Relaxed structures: In0.125Ga0.875As/GaAs0.5625Sb0.4375 on GaAs(001)

Each layer is strained to the substrate's lattice, and an alloy is one quasirandom cell.

A superlattice of the two layers (As39Ga44In4Sb9), relaxed in r2SCAN:
96
Lattice="7.9917 0 0 0 7.9917 0 0 0 35.3452" pbc="T T T"
In 0.017 7.975 0.619
Ga 3.972 0.062 0.707
Ga 0.046 4.012 0.654
Ga 3.95 3.952 0.738
As 6.014 4.082 2.047
As 5.92 7.914 2.133
As 2.062 0.019 2.225
As 1.978 3.985 2.186
Ga 1.994 2.007 3.647
In 6.006 2.024 3.615
Ga 2.008 5.991 3.614
Ga 5.978 5.977 3.592
As 3.998 5.982 5.046
As 7.985 5.997 5.03
As 0.086 1.999 5.149
As 3.917 2.006 5.129
Ga 0.014 4.023 6.507
Ga 3.983 4.012 6.492
Ga 0.011 7.969 6.509
Ga 3.984 7.974 6.496
As 2.015 4.013 7.92
As 5.978 4 7.9
As 2.001 7.978 7.938
As 5.99 7.989 7.918
Ga 2.014 2.011 9.337
Ga 5.977 2.009 9.334
Ga 2.013 5.984 9.339
Ga 5.975 5.985 9.335
As 7.991 2.078 10.719
As 0.007 5.916 10.7
As 3.997 1.989 10.801
As 3.982 6 10.776
Ga 0.011 4.01 12.202
Ga 3.992 4.012 12.202
In 0.026 7.981 12.248
Ga 3.975 7.971 12.234
As 2.006 3.997 13.646
As 5.995 4.082 13.6
As 5.896 7.891 13.706
As 2.1 7.991 13.799
Ga 2.039 2.05 15.14
Ga 2.018 5.94 15.147
In 5.963 2.018 15.162
Ga 5.976 5.96 15.166
As 0.109 2.022 16.613
As 3.985 5.936 16.612
As 0.013 5.964 16.568
As 3.896 2.035 16.708
Ga 0.096 7.99 17.956
Ga 3.897 7.958 18.001
Ga 0.015 3.99 18.056
Ga 3.988 4.011 18.137
Sb 6.011 0.001 19.498
As 1.974 4.002 19.516
As 6.024 3.971 19.529
As 1.977 7.983 19.489
Ga 1.989 1.996 20.929
Ga 1.938 5.997 20.901
Ga 6.096 5.899 21.008
Ga 5.997 2.065 21.067
As 0.047 2.009 22.425
As 3.942 2.015 22.427
As 0.062 5.98 22.441
Sb 3.974 5.984 22.489
Ga 0.073 0.005 23.844
Ga 0.09 3.99 23.864
Ga 3.905 0.124 23.963
Ga 3.889 3.879 23.983
As 1.95 0.039 25.415
Sb 6.025 0.048 25.446
As 1.951 3.958 25.424
Sb 6.022 3.955 25.452
Ga 1.986 5.986 26.789
Ga 1.907 2.009 26.903
Ga 5.986 6.002 27.005
Ga 6.121 1.996 27.126
As 0.082 2.023 28.534
Sb 3.952 2 28.519
Sb 0.056 5.984 28.527
Sb 3.922 5.985 28.522
Ga 0.107 0.114 30.016
Ga 3.87 0.003 30.134
Ga 0.027 3.898 30.095
Ga 3.98 3.986 30.164
As 6.009 3.945 31.538
Sb 6.022 0.029 31.567
As 1.949 0.053 31.605
As 1.989 3.952 31.561
Ga 1.911 5.977 32.911
Ga 6.092 5.876 33.011
Ga 2.01 2.029 33.085
Ga 5.965 2.093 33.141
As 0.044 5.882 34.441
As 0.008 2.11 34.488
Sb 3.962 5.985 34.488
As 3.974 2.025 34.591
